Relaxed structures from a DFT study of interstitial B at the coincidence interface of RhAl(110) with O-terminated α-quartz SiO2(0001)

They can include metastable forms and reference structures, such as a clean host or a free molecule. Learned potentials proposed many of the starting structures, and made any amorphous part.

A slab (Al61O72Rh61Si30, net moment 2.2 μB), relaxed in r2SCAN with the first 38 atoms held:
224
Lattice="0 8.4245 0 -14.8926 0 0 0 0 36.87" pbc="T T F"
Si -5.125 2.963 15.341
Si -7.641 7.001 15.289
Si -2.621 7.114 15.312
Si -10.2 2.523 15.372
Si -0.187 2.791 15.373
Si -12.622 6.789 15.406
O -1.437 8.027 15.895
O -3.936 3.695 16.121
O -11.61 2.44 16.175
O -14.025 6.661 16.205
O -8.972 6.839 16.205
O -6.437 7.47 16.239
O -1.427 2.673 16.416
O -6.325 2.757 16.416
O -9.073 2.814 16.507
O -14.063 3.468 16.507
O -3.625 6.866 16.564
O -11.574 7.216 16.624
Al -0.347 7.653 17.193
Al -12.498 3.417 17.413
Al -9.851 7.687 17.483
Al -3.614 3.521 17.828
Al -6.742 3.625 17.899
Al -0.682 3.595 17.859
Al -6.664 7.776 17.946
Al -9.608 3.59 18.023
Al -3.731 7.873 18.018
Rh -2.101 1.332 18.122
Al -12.581 7.77 18.12
Rh -14.122 1.272 18.214
Rh -8.294 1.284 18.189
Rh -11.154 1.368 18.217
Rh -5.258 1.433 18.183
Rh -11.219 5.459 18.215
Rh -14.065 5.607 18.196
Rh -8.239 5.644 18.19
Rh -5.18 5.597 18.221
Rh -2.212 5.625 18.195
O -11.133 5.611 6.416
O -2.705 1.076 6.507
O -11.899 4.522 6.542
O -6.125 5.254 6.563
O -13.929 0.999 6.717
O -4.061 1.096 6.676
O -8.348 1.6 6.654
O -1.825 4.68 6.801
O -5.163 6.246 7.391
O -7.439 2.299 7.786
Si -8.459 1.097 8.19
Si -3.388 1.306 8.241
Si -12.096 4.255 8.201
Si -6.05 5.132 8.174
Si -13.54 1.301 8.25
O -12.883 2.831 8.262
O -2.749 2.819 8.414
Si -2.014 4.293 8.368
O -7.974 8.072 8.626
O -12.684 5.623 8.845
O -2.725 8.345 8.806
O -12.729 8.386 8.777
O -5.324 3.938 8.924
O -10.666 3.978 8.906
O -9.744 1.469 9.078
O -7.26 5.608 9.113
O -2.644 5.629 9.072
O -4.719 1.41 9.212
O -0.638 4.026 9.206
O -14.778 1.45 9.308
Si -12.811 7.025 9.68
Si -7.821 6.955 9.788
Si -2.86 7.07 9.804
Si -10.295 2.755 9.891
Si -5.256 2.715 9.973
Si -0.344 2.748 10.147
O -14.228 6.94 10.441
O -9.22 6.572 10.473
O -4.333 6.978 10.48
O -6.721 2.408 10.597
O -11.607 2.273 10.7
O -9.192 3.273 10.928
O -11.699 7.136 10.861
O -6.84 7.53 10.932
O -1.674 2.359 10.971
O -1.821 7.325 11.033
O -14.071 3.167 11.185
O -4.239 3.154 11.153
Si -10.272 7.04 11.593
Si -5.398 7.346 11.632
Si -7.795 2.977 11.664
Si -0.346 7.184 11.657
Si -12.639 2.82 11.808
Si -2.841 2.931 11.918
O -9.794 0.037 12.21
O -7.311 4.385 12.261
O -5.04 0.316 12.38
O -14.782 0.053 12.545
O -12.083 4.179 12.456
O -2.416 4.36 12.538
O -0.329 5.951 12.714
O -5.47 6.163 12.74
O -8.03 1.896 12.842
O -12.741 1.687 12.944
O -10.307 6.01 12.857
O -2.989 1.839 13.092
Si -8.898 0.662 13.403
Si -6.373 5.009 13.413
Si -1.313 4.976 13.532
Si -13.736 0.633 13.629
Si -4.071 0.759 13.598
Si -11.144 4.837 13.575
O -5.47 3.826 14.021
O -0.401 3.779 14.14
O -3.335 7.842 14.079
O -7.891 8.018 14.055
O -10.203 3.737 14.286
O -12.786 7.91 14.269
O -9.895 1.15 14.592
O -7.288 5.573 14.617
O -14.501 1.392 14.842
O -4.832 1.442 14.84
O -12.101 5.425 14.756
O -2.033 5.71 14.771
Al -0.718 1.443 20.142
Al -6.706 1.459 20.132
Al -3.685 1.471 20.08
Rh -2.2 3.541 20.118
Rh -14.126 3.569 20.134
Al -6.683 5.681 20.123
Al -3.691 5.667 20.149
Al -0.728 5.673 20.113
Al -9.66 1.449 20.17
Al -12.638 1.462 20.166
Rh -11.142 3.545 20.185
Rh -8.149 3.574 20.157
Rh -5.185 3.569 20.158
Al -12.631 5.651 20.189
Al -9.666 5.677 20.159
Rh -14.135 7.743 20.19
Rh -11.118 7.768 20.184
Rh -8.162 7.779 20.183
Rh -5.186 7.797 20.161
Rh -2.221 7.8 20.171
Al -12.636 3.562 22.226
Al -9.662 3.568 22.226
Al -6.661 3.572 22.226
Al -3.695 3.566 22.209
Al -0.712 3.566 22.196
Rh -2.207 5.667 22.248
Al -12.634 7.776 22.218
Al -9.638 7.78 22.245
Al -6.685 7.788 22.221
Al -3.689 7.791 22.214
Al -0.728 7.777 22.228
Rh -14.122 1.458 22.255
Rh -11.145 1.46 22.287
Rh -8.165 1.481 22.271
Rh -5.182 1.466 22.255
Rh -2.21 1.481 22.262
Rh -14.13 5.672 22.27
Rh -11.139 5.676 22.277
Rh -8.159 5.672 22.27
Rh -5.187 5.691 22.259
Al -0.717 1.469 24.346
Rh -14.12 3.575 24.333
Rh -8.168 3.575 24.346
Rh -5.186 3.58 24.34
Rh -2.205 3.584 24.34
Al -3.697 5.678 24.346
Rh -14.121 7.787 24.333
Rh -11.138 7.785 24.349
Rh -8.161 7.795 24.35
Rh -5.19 7.79 24.35
Rh -2.213 7.785 24.337
Al -12.64 1.468 24.372
Al -9.659 1.471 24.371
Al -6.667 1.473 24.356
Al -3.691 1.476 24.365
Rh -11.143 3.578 24.355
Al -12.633 5.679 24.354
Al -9.647 5.679 24.363
Al -6.681 5.682 24.355
Al -0.718 5.68 24.355
Rh -14.131 1.454 26.422
Rh -11.145 1.472 26.433
Rh -8.165 1.469 26.421
Rh -5.188 1.503 26.435
Rh -2.184 1.477 26.423
Rh -14.107 5.695 26.4
Rh -11.138 5.679 26.421
Rh -8.166 5.685 26.421
Rh -5.197 5.654 26.42
Rh -2.216 5.675 26.412
Al -12.639 3.573 26.479
Al -9.654 3.575 26.491
Al -6.706 3.577 26.47
Al -3.693 3.573 26.48
Al -0.691 3.564 26.465
Al -12.611 7.792 26.458
Al -9.657 7.788 26.486
Al -6.678 7.79 26.482
Al -3.72 7.795 26.45
Al -0.712 7.803 26.472
Rh -11.15 3.555 28.48
Rh -8.161 3.574 28.487
Rh -14.123 3.668 28.46
Rh -2.216 3.659 28.521
Rh -14.098 7.688 28.474
Rh -2.209 7.699 28.466
Rh -11.148 7.797 28.477
Rh -8.167 7.787 28.478
Rh -5.2 7.801 28.459
Al -3.578 1.4 28.555
Al -12.767 1.474 28.639
Al -9.656 1.467 28.63
Al -6.695 1.46 28.649
Rh -5.2 3.559 28.551
Al -12.594 5.666 28.644
Al -9.665 5.678 28.631
Al -6.686 5.691 28.65
Al -3.739 5.74 28.561
Al -0.702 5.668 28.603
Rh -0.672 1.5 28.839
Al -0.713 8.131 30.34
Al -3.681 3.571 30.367

A slab (Al61BO72Rh61Si30, net moment 0.1 μB), relaxed in r2SCAN with the first 38 atoms held:
225
Lattice="0 8.4245 0 -14.8926 0 0 0 0 36.87" pbc="T T F"
Si -5.125 2.963 15.341
Si -7.641 7.001 15.289
Si -2.621 7.114 15.312
Si -10.2 2.523 15.372
Si -0.187 2.791 15.373
Si -12.622 6.789 15.406
O -1.437 8.027 15.895
O -3.936 3.695 16.121
O -11.61 2.44 16.175
O -14.025 6.661 16.205
O -8.972 6.839 16.205
O -6.437 7.47 16.239
O -1.427 2.673 16.416
O -6.325 2.757 16.416
O -9.073 2.814 16.507
O -14.063 3.468 16.507
O -3.625 6.866 16.564
O -11.574 7.216 16.624
Al -0.347 7.653 17.193
Al -12.498 3.417 17.413
Al -9.851 7.687 17.483
Al -3.614 3.521 17.828
Al -6.742 3.625 17.899
Al -0.682 3.595 17.859
Al -6.664 7.776 17.946
Al -9.608 3.59 18.023
Al -3.731 7.873 18.018
Rh -2.101 1.332 18.122
Al -12.581 7.77 18.12
Rh -14.122 1.272 18.214
Rh -8.294 1.284 18.189
Rh -11.154 1.368 18.217
Rh -5.258 1.433 18.183
Rh -11.219 5.459 18.215
Rh -14.065 5.607 18.196
Rh -8.239 5.644 18.19
Rh -5.18 5.597 18.221
Rh -2.212 5.625 18.195
O -2.75 1.033 6.5
O -8.441 1.499 6.645
O -6.133 5.412 6.63
O -11.153 5.582 6.607
O -4.103 1.056 6.683
O -13.625 1.511 6.816
O -1.945 4.702 6.779
O -10.154 6.41 7.568
O -5.231 6.356 7.579
O -12.615 2.351 7.748
O -7.538 2.223 7.769
Si -8.527 0.996 8.181
Si -3.43 1.278 8.245
Si -11.075 5.218 8.181
Si -6.108 5.15 8.225
Si -2.044 4.263 8.332
Si -13.468 1.122 8.382
O -2.779 2.786 8.406
O -10.401 3.88 8.715
O -7.962 8.015 8.658
O -12.765 8.183 8.82
O -2.747 8.321 8.809
O -5.371 3.909 8.883
O -9.788 1.35 9.12
O -0.624 3.972 9.095
O -2.64 5.585 9.111
O -4.755 1.387 9.221
O -7.345 5.526 9.183
O -12.264 5.622 9.191
O -14.658 1.444 9.416
Si -10.3 2.714 9.816
Si -7.878 6.905 9.822
Si -2.874 7.04 9.808
Si -12.75 6.985 9.907
Si -5.293 2.706 9.957
Si -0.333 2.788 10.14
O -11.738 2.402 10.497
O -9.326 6.581 10.477
O -14.213 6.781 10.522
O -4.343 6.964 10.497
O -6.757 2.419 10.594
O -1.681 2.393 10.93
O -9.271 3.176 10.969
O -1.808 7.322 11.014
O -6.886 7.452 10.974
O -4.26 3.162 11.122
O -11.749 7.338 11.129
O -14.118 3.273 11.211
Si -5.421 7.315 11.645
Si -12.655 2.884 11.743
Si -7.829 2.985 11.665
Si -10.258 7.104 11.69
Si -0.36 7.159 11.691
Si -2.863 2.932 11.886
O -9.689 0.086 12.223
O -7.354 4.411 12.238
O -5.076 0.29 12.391
O -12.022 4.199 12.415
O -14.747 0.05 12.514
O -2.444 4.348 12.541
O -12.723 1.698 12.841
O -0.382 5.971 12.784
O -5.463 6.132 12.752
O -7.978 1.952 12.901
O -10.267 6.045 12.927
O -3.006 1.812 13.031
Si -8.833 0.705 13.44
Si -6.4 4.995 13.406
Si -13.698 0.652 13.589
Si -4.081 0.747 13.585
Si -11.129 4.848 13.581
Si -1.36 4.96 13.559
O -5.506 3.807 14.016
O -0.426 3.776 14.144
O -3.324 7.84 14.069
O -7.842 8.046 14.074
O -10.203 3.737 14.289
O -12.767 7.931 14.273
O -9.878 1.15 14.602
O -7.311 5.573 14.606
O -12.121 5.423 14.739
O -14.468 1.421 14.796
O -4.812 1.446 14.835
O -2.078 5.683 14.8
Al -0.718 1.443 20.143
Al -6.705 1.459 20.132
Al -3.685 1.471 20.081
Rh -2.198 3.542 20.117
Rh -14.126 3.568 20.136
Al -6.683 5.681 20.122
Al -3.69 5.667 20.149
Al -0.728 5.674 20.113
Al -9.661 1.449 20.169
Al -12.639 1.463 20.167
Rh -11.142 3.546 20.186
Rh -8.149 3.574 20.155
Rh -5.184 3.569 20.157
Al -12.633 5.651 20.189
Al -9.666 5.677 20.16
Rh -14.135 7.745 20.191
Rh -11.12 7.768 20.185
Rh -8.163 7.779 20.181
Rh -5.185 7.797 20.16
Rh -2.22 7.801 20.172
Al -12.638 3.562 22.228
Al -9.66 3.568 22.226
Al -6.661 3.571 22.223
Al -3.693 3.566 22.207
Al -0.712 3.567 22.199
Rh -2.207 5.668 22.25
Al -12.635 7.777 22.221
Al -9.639 7.779 22.245
Al -6.685 7.787 22.217
Al -3.686 7.793 22.214
Al -0.727 7.779 22.231
Rh -14.122 1.459 22.26
Rh -11.144 1.461 22.286
Rh -8.166 1.48 22.269
Rh -5.18 1.466 22.253
Rh -2.209 1.483 22.263
Rh -14.13 5.673 22.272
Rh -11.14 5.676 22.277
Rh -8.159 5.671 22.27
Rh -5.186 5.69 22.257
Al -6.671 1.473 24.346
Rh -14.121 3.575 24.339
Rh -8.165 3.575 24.348
Rh -5.186 3.577 24.332
Rh -2.205 3.582 24.343
Al -3.698 5.68 24.343
Rh -14.121 7.788 24.339
Rh -8.162 7.793 24.349
Rh -5.192 7.791 24.342
Rh -2.212 7.793 24.337
Al -12.639 1.467 24.371
Al -9.656 1.471 24.369
Al -3.684 1.476 24.369
Al -0.718 1.47 24.358
Rh -11.141 3.579 24.353
Al -12.633 5.681 24.354
Al -9.646 5.679 24.361
Al -6.679 5.68 24.353
Al -0.721 5.683 24.36
Rh -11.138 7.786 24.351
Rh -14.115 1.452 26.427
Rh -11.139 1.471 26.428
Rh -8.162 1.471 26.42
Rh -5.197 1.497 26.418
Rh -2.186 1.472 26.448
Rh -14.104 5.701 26.405
Rh -11.135 5.682 26.42
Rh -8.168 5.682 26.421
Rh -5.2 5.654 26.412
Rh -2.22 5.68 26.399
Al -3.731 7.783 26.445
Al -12.631 3.574 26.472
Al -9.649 3.575 26.487
Al -6.696 3.577 26.477
Al -3.705 3.577 26.478
Al -0.693 3.562 26.473
Al -12.614 7.793 26.47
Al -9.655 7.789 26.485
Al -6.683 7.787 26.475
Al -0.708 7.802 26.48
Rh -14.094 3.662 28.448
Al -3.663 1.361 28.532
Rh -11.14 3.559 28.475
Rh -8.156 3.572 28.485
Rh -2.217 3.654 28.521
Rh -14.115 7.699 28.51
Rh -2.232 7.69 28.466
Rh -11.147 7.798 28.482
Rh -8.166 7.789 28.476
Rh -5.222 7.773 28.45
Al -12.728 1.472 28.643
Al -9.65 1.463 28.626
Rh -5.179 3.554 28.562
Al -12.586 5.671 28.637
Al -9.658 5.683 28.626
Al -6.682 5.678 28.649
Al -3.757 5.703 28.626
Al -0.713 5.659 28.566
Al -6.68 1.461 28.657
Rh -0.661 1.523 28.957
B -1.883 2.375 30.159
Al -0.798 8.07 30.351
Al -3.786 3.308 30.491

A slab (Al61BO72Rh61Si30, net moment 0.1 μB), relaxed in r2SCAN with the first 38 atoms held:
225
Lattice="0 8.4245 0 -14.8926 0 0 0 0 36.87" pbc="T T F"
Si -5.125 2.963 15.341
Si -7.641 7.001 15.289
Si -2.621 7.114 15.312
Si -10.2 2.523 15.372
Si -0.187 2.791 15.373
Si -12.622 6.789 15.406
O -1.437 8.027 15.895
O -3.936 3.695 16.121
O -11.61 2.44 16.175
O -14.025 6.661 16.205
O -8.972 6.839 16.205
O -6.437 7.47 16.239
O -1.427 2.673 16.416
O -6.325 2.757 16.416
O -9.073 2.814 16.507
O -14.063 3.468 16.507
O -3.625 6.866 16.564
O -11.574 7.216 16.624
Al -0.347 7.653 17.193
Al -12.498 3.417 17.413
Al -9.851 7.687 17.483
Al -3.614 3.521 17.828
Al -6.742 3.625 17.899
Al -0.682 3.595 17.859
Al -6.664 7.776 17.946
Al -9.608 3.59 18.023
Al -3.731 7.873 18.018
Rh -2.101 1.332 18.122
Al -12.581 7.77 18.12
Rh -14.122 1.272 18.214
Rh -8.294 1.284 18.189
Rh -11.154 1.368 18.217
Rh -5.258 1.433 18.183
Rh -11.219 5.459 18.215
Rh -14.065 5.607 18.196
Rh -8.239 5.644 18.19
Rh -5.18 5.597 18.221
Rh -2.212 5.625 18.195
O -2.748 1.035 6.499
O -8.44 1.5 6.645
O -6.138 5.406 6.627
O -11.154 5.582 6.606
O -4.101 1.056 6.682
O -13.623 1.514 6.816
O -1.944 4.703 6.779
O -10.154 6.41 7.567
O -5.235 6.352 7.572
O -12.614 2.353 7.75
O -7.538 2.224 7.77
Si -8.527 0.997 8.18
Si -3.429 1.279 8.244
Si -6.11 5.149 8.223
Si -11.075 5.219 8.18
Si -2.045 4.264 8.332
Si -13.467 1.124 8.382
O -2.779 2.787 8.406
O -10.401 3.881 8.716
O -7.963 8.016 8.658
O -12.765 8.184 8.82
O -2.748 8.321 8.808
O -5.372 3.91 8.883
O -9.788 1.351 9.119
O -0.624 3.973 9.096
O -2.642 5.586 9.11
O -4.756 1.388 9.219
O -7.346 5.526 9.182
O -12.265 5.624 9.189
O -14.658 1.446 9.415
Si -10.3 2.715 9.815
Si -7.878 6.906 9.822
Si -2.874 7.041 9.807
Si -12.751 6.986 9.907
Si -5.294 2.707 9.957
Si -0.334 2.789 10.14
O -11.738 2.402 10.497
O -9.327 6.581 10.476
O -14.214 6.782 10.521
O -4.344 6.966 10.496
O -6.757 2.419 10.594
O -1.681 2.393 10.93
O -9.271 3.176 10.969
O -1.808 7.322 11.014
O -6.887 7.451 10.974
O -4.26 3.161 11.121
O -11.75 7.338 11.129
O -14.118 3.273 11.21
Si -5.421 7.315 11.645
Si -12.656 2.884 11.743
Si -7.829 2.985 11.664
Si -10.259 7.104 11.69
Si -0.36 7.159 11.69
Si -2.863 2.931 11.886
O -9.689 0.086 12.223
O -7.355 4.411 12.238
O -5.077 0.289 12.391
O -12.023 4.199 12.415
O -14.748 0.049 12.514
O -2.445 4.347 12.542
O -12.723 1.697 12.84
O -0.383 5.97 12.783
O -5.463 6.132 12.752
O -7.978 1.952 12.901
O -10.267 6.045 12.926
O -3.006 1.811 13.031
Si -8.834 0.704 13.44
Si -6.4 4.995 13.406
Si -13.698 0.651 13.589
Si -4.081 0.746 13.585
Si -11.129 4.848 13.581
Si -1.36 4.96 13.559
O -5.506 3.806 14.016
O -0.426 3.776 14.144
O -3.324 7.839 14.069
O -7.843 8.045 14.074
O -10.204 3.737 14.288
O -12.768 7.931 14.273
O -9.878 1.15 14.602
O -7.311 5.573 14.606
O -12.121 5.423 14.739
O -14.468 1.421 14.796
O -4.812 1.446 14.836
O -2.077 5.683 14.799
Al -0.72 1.444 20.145
Al -6.702 1.459 20.129
Al -3.683 1.471 20.082
Rh -2.199 3.542 20.125
Rh -14.131 3.569 20.138
Al -6.68 5.681 20.122
Al -0.731 5.675 20.117
Al -9.662 1.449 20.164
Al -12.643 1.463 20.166
Rh -11.145 3.545 20.182
Rh -8.147 3.574 20.152
Rh -5.18 3.569 20.158
Al -12.636 5.651 20.189
Al -9.667 5.677 20.157
Al -3.687 5.667 20.152
Rh -14.139 7.744 20.193
Rh -11.122 7.767 20.181
Rh -8.161 7.778 20.177
Rh -5.182 7.796 20.161
Rh -2.22 7.801 20.179
Al -12.643 3.564 22.225
Al -9.661 3.57 22.216
Al -6.656 3.572 22.22
Al -3.691 3.567 22.217
Al -0.715 3.569 22.209
Al -12.641 7.777 22.219
Al -9.641 7.778 22.234
Al -6.681 7.785 22.212
Al -3.684 7.79 22.223
Al -0.729 7.778 22.24
Rh -14.129 1.461 22.262
Rh -11.146 1.461 22.277
Rh -8.166 1.479 22.257
Rh -5.176 1.465 22.253
Rh -2.208 1.483 22.279
Rh -14.135 5.673 22.277
Rh -11.144 5.677 22.272
Rh -8.157 5.671 22.262
Rh -5.181 5.688 22.26
Rh -2.206 5.667 22.265
Al -6.682 1.472 24.324
Rh -14.124 3.576 24.345
Rh -11.141 3.581 24.341
Rh -8.166 3.577 24.333
Rh -5.183 3.575 24.338
Al -9.648 5.679 24.348
Al -6.675 5.678 24.349
Rh -14.126 7.792 24.342
Rh -11.139 7.785 24.337
Rh -8.164 7.79 24.332
Rh -5.191 7.789 24.343
Al -12.631 1.469 24.352
Al -9.655 1.471 24.35
Al -3.681 1.476 24.375
Al -0.723 1.471 24.374
Rh -2.204 3.593 24.375
Al -12.639 5.684 24.354
Al -3.696 5.679 24.364
Al -0.719 5.685 24.381
Rh -2.21 7.784 24.364
Rh -14.084 1.447 26.409
Rh -11.131 1.472 26.409
Rh -8.169 1.47 26.401
Rh -5.228 1.489 26.391
Rh -5.197 5.648 26.418
Rh -14.108 5.709 26.414
Rh -11.132 5.684 26.408
Rh -8.171 5.68 26.406
Rh -2.2 1.481 26.456
Al -12.624 3.583 26.459
Al -9.648 3.575 26.468
Al -6.706 3.578 26.466
Al -3.702 3.576 26.511
Al -0.682 3.558 26.511
Rh -2.211 5.695 26.475
Al -12.603 7.786 26.454
Al -9.654 7.789 26.462
Al -6.7 7.779 26.457
Al -3.732 7.782 26.465
Al -0.725 7.819 26.53
Rh -5.276 7.728 28.446
Al -3.905 1.354 28.467
Rh -11.127 3.573 28.457
Rh -8.168 3.572 28.472
Rh -14.045 3.724 28.468
Rh -14.087 7.689 28.506
Rh -11.128 7.801 28.465
Rh -8.184 7.788 28.461
Al -12.635 1.48 28.625
Al -9.649 1.471 28.623
Rh -5.213 3.575 28.563
Rh -2.224 3.558 28.575
Al -9.652 5.683 28.631
Al -3.73 5.703 28.617
Al -0.731 5.679 28.611
Rh -2.276 7.838 28.569
Al -6.731 1.458 28.657
Al -12.541 5.698 28.657
Al -6.73 5.669 28.665
Rh -0.434 1.57 28.851
B -2.144 1.597 29.767
Al -3.727 3.127 30.416
Al -0.686 8.212 30.372

A slab (Al61BO72Rh61Si30, net moment 0.1 μB), relaxed in r2SCAN with the first 38 atoms held:
225
Lattice="0 8.4245 0 -14.8926 0 0 0 0 36.87" pbc="T T F"
Si -5.125 2.963 15.341
Si -7.641 7.001 15.289
Si -2.621 7.114 15.312
Si -10.2 2.523 15.372
Si -0.187 2.791 15.373
Si -12.622 6.789 15.406
O -1.437 8.027 15.895
O -3.936 3.695 16.121
O -11.61 2.44 16.175
O -14.025 6.661 16.205
O -8.972 6.839 16.205
O -6.437 7.47 16.239
O -1.427 2.673 16.416
O -6.325 2.757 16.416
O -9.073 2.814 16.507
O -14.063 3.468 16.507
O -3.625 6.866 16.564
O -11.574 7.216 16.624
Al -0.347 7.653 17.193
Al -12.498 3.417 17.413
Al -9.851 7.687 17.483
Al -3.614 3.521 17.828
Al -6.742 3.625 17.899
Al -0.682 3.595 17.859
Al -6.664 7.776 17.946
Al -9.608 3.59 18.023
Al -3.731 7.873 18.018
Rh -2.101 1.332 18.122
Al -12.581 7.77 18.12
Rh -14.122 1.272 18.214
Rh -8.294 1.284 18.189
Rh -11.154 1.368 18.217
Rh -5.258 1.433 18.183
Rh -11.219 5.459 18.215
Rh -14.065 5.607 18.196
Rh -8.239 5.644 18.19
Rh -5.18 5.597 18.221
Rh -2.212 5.625 18.195
O -2.746 1.04 6.499
O -8.44 1.499 6.644
O -6.134 5.411 6.628
O -11.154 5.582 6.605
O -4.099 1.053 6.681
O -13.623 1.513 6.814
O -1.946 4.702 6.778
O -10.154 6.41 7.565
O -5.233 6.356 7.577
O -12.614 2.353 7.748
O -7.538 2.224 7.768
Si -8.527 0.997 8.179
Si -3.429 1.279 8.244
Si -11.076 5.219 8.179
Si -6.109 5.151 8.223
Si -2.045 4.264 8.331
Si -13.467 1.124 8.381
O -2.78 2.787 8.406
O -10.401 3.882 8.715
O -7.963 8.016 8.657
O -12.765 8.185 8.82
O -2.747 8.322 8.808
O -5.371 3.911 8.883
O -9.789 1.352 9.117
O -0.624 3.974 9.095
O -2.641 5.586 9.11
O -4.756 1.389 9.216
O -7.347 5.527 9.181
O -12.265 5.625 9.188
O -14.658 1.446 9.414
Si -10.3 2.715 9.814
Si -7.879 6.906 9.821
Si -2.874 7.042 9.807
Si -12.751 6.987 9.906
Si -5.294 2.707 9.956
Si -0.334 2.79 10.139
O -11.738 2.402 10.496
O -9.327 6.582 10.475
O -14.214 6.783 10.52
O -4.344 6.966 10.496
O -6.757 2.419 10.593
O -1.681 2.394 10.929
O -9.271 3.176 10.968
O -1.808 7.322 11.014
O -6.887 7.452 10.973
O -4.26 3.16 11.121
O -11.75 7.338 11.129
O -14.118 3.273 11.21
Si -5.421 7.315 11.644
Si -12.656 2.884 11.742
Si -7.829 2.985 11.664
Si -10.259 7.104 11.69
Si -0.361 7.159 11.69
Si -2.863 2.931 11.886
O -9.689 0.086 12.223
O -7.355 4.411 12.237
O -5.078 0.289 12.391
O -12.022 4.198 12.415
O -14.749 0.049 12.515
O -2.446 4.347 12.542
O -12.724 1.697 12.839
O -0.383 5.969 12.782
O -5.464 6.132 12.751
O -7.978 1.951 12.899
O -10.267 6.045 12.926
O -3.006 1.81 13.03
Si -8.834 0.704 13.44
Si -6.4 4.995 13.406
Si -13.698 0.651 13.589
Si -4.081 0.746 13.584
Si -11.129 4.848 13.581
Si -1.36 4.96 13.558
O -5.506 3.807 14.016
O -0.427 3.775 14.144
O -3.325 7.839 14.069
O -7.843 8.046 14.074
O -10.203 3.737 14.289
O -12.767 7.931 14.273
O -9.878 1.15 14.602
O -7.311 5.573 14.606
O -12.121 5.423 14.739
O -14.468 1.421 14.796
O -4.811 1.446 14.835
O -2.077 5.683 14.799
Al -0.719 1.444 20.14
Al -6.706 1.461 20.133
Al -3.687 1.472 20.081
Rh -2.201 3.542 20.118
Rh -14.127 3.568 20.133
Al -6.682 5.681 20.124
Al -3.693 5.667 20.15
Al -0.729 5.672 20.112
Al -12.637 1.463 20.164
Al -9.659 1.45 20.17
Rh -11.141 3.545 20.185
Rh -8.148 3.575 20.16
Rh -5.186 3.57 20.164
Al -12.631 5.65 20.188
Al -9.665 5.676 20.16
Rh -14.136 7.743 20.185
Rh -11.117 7.767 20.181
Rh -8.161 7.778 20.183
Rh -5.187 7.797 20.162
Rh -2.222 7.8 20.17
Al -12.637 3.562 22.224
Al -9.661 3.568 22.228
Al -6.661 3.572 22.233
Al -3.696 3.566 22.213
Al -0.713 3.566 22.194
Rh -2.208 5.666 22.248
Al -12.637 7.776 22.21
Al -9.639 7.781 22.24
Al -6.685 7.788 22.219
Al -3.688 7.792 22.21
Al -0.724 7.777 22.22
Rh -14.123 1.458 22.253
Rh -11.145 1.461 22.285
Rh -8.164 1.484 22.275
Rh -5.183 1.468 22.265
Rh -2.212 1.482 22.262
Rh -14.13 5.671 22.267
Rh -11.139 5.676 22.276
Rh -8.159 5.671 22.274
Rh -5.188 5.69 22.27
Al -0.714 1.47 24.343
Rh -14.122 3.575 24.332
Rh -2.206 3.583 24.343
Al -3.696 5.676 24.349
Rh -14.121 7.787 24.33
Rh -11.148 7.786 24.338
Rh -8.165 7.797 24.34
Rh -5.186 7.792 24.349
Rh -2.204 7.785 24.325
Al -12.643 1.47 24.369
Al -9.66 1.474 24.372
Al -6.669 1.473 24.365
Al -3.69 1.479 24.369
Rh -11.144 3.579 24.354
Rh -8.167 3.576 24.365
Rh -5.19 3.58 24.367
Al -12.636 5.678 24.35
Al -9.649 5.679 24.364
Al -6.684 5.684 24.363
Al -0.716 5.679 24.352
Rh -8.17 1.436 26.443
Rh -14.132 1.454 26.42
Rh -11.15 1.474 26.432
Rh -2.18 1.477 26.423
Rh -14.107 5.697 26.399
Rh -11.145 5.68 26.421
Rh -8.172 5.722 26.442
Rh -5.196 5.69 26.448
Rh -2.211 5.673 26.411
Al -9.7 7.79 26.446
Al -3.671 7.796 26.412
Rh -5.185 1.467 26.468
Al -12.645 3.574 26.475
Al -9.659 3.578 26.49
Al -6.712 3.578 26.479
Al -3.691 3.572 26.484
Al -0.687 3.564 26.468
Al -12.612 7.795 26.459
Al -6.683 7.791 26.45
Al -0.709 7.802 26.47
Rh -11.162 3.557 28.479
Rh -8.186 3.575 28.48
Rh -14.121 3.674 28.462
Rh -2.211 3.663 28.527
Rh -14.1 7.688 28.47
Rh -2.216 7.701 28.469
Rh -11.124 7.8 28.481
Rh -5.235 7.802 28.535
Al -3.546 1.413 28.563
Al -12.769 1.476 28.641
Rh -5.189 3.565 28.553
Al -12.595 5.671 28.645
Al -3.712 5.73 28.562
Al -0.696 5.671 28.61
Rh -8.141 7.784 28.553
Al -9.678 1.491 28.66
Al -6.708 1.549 28.667
Al -6.702 5.601 28.66
Al -9.688 5.657 28.656
Rh -0.658 1.504 28.853
B -6.679 7.791 29.794
Al -0.712 8.138 30.344
Al -3.678 3.573 30.375
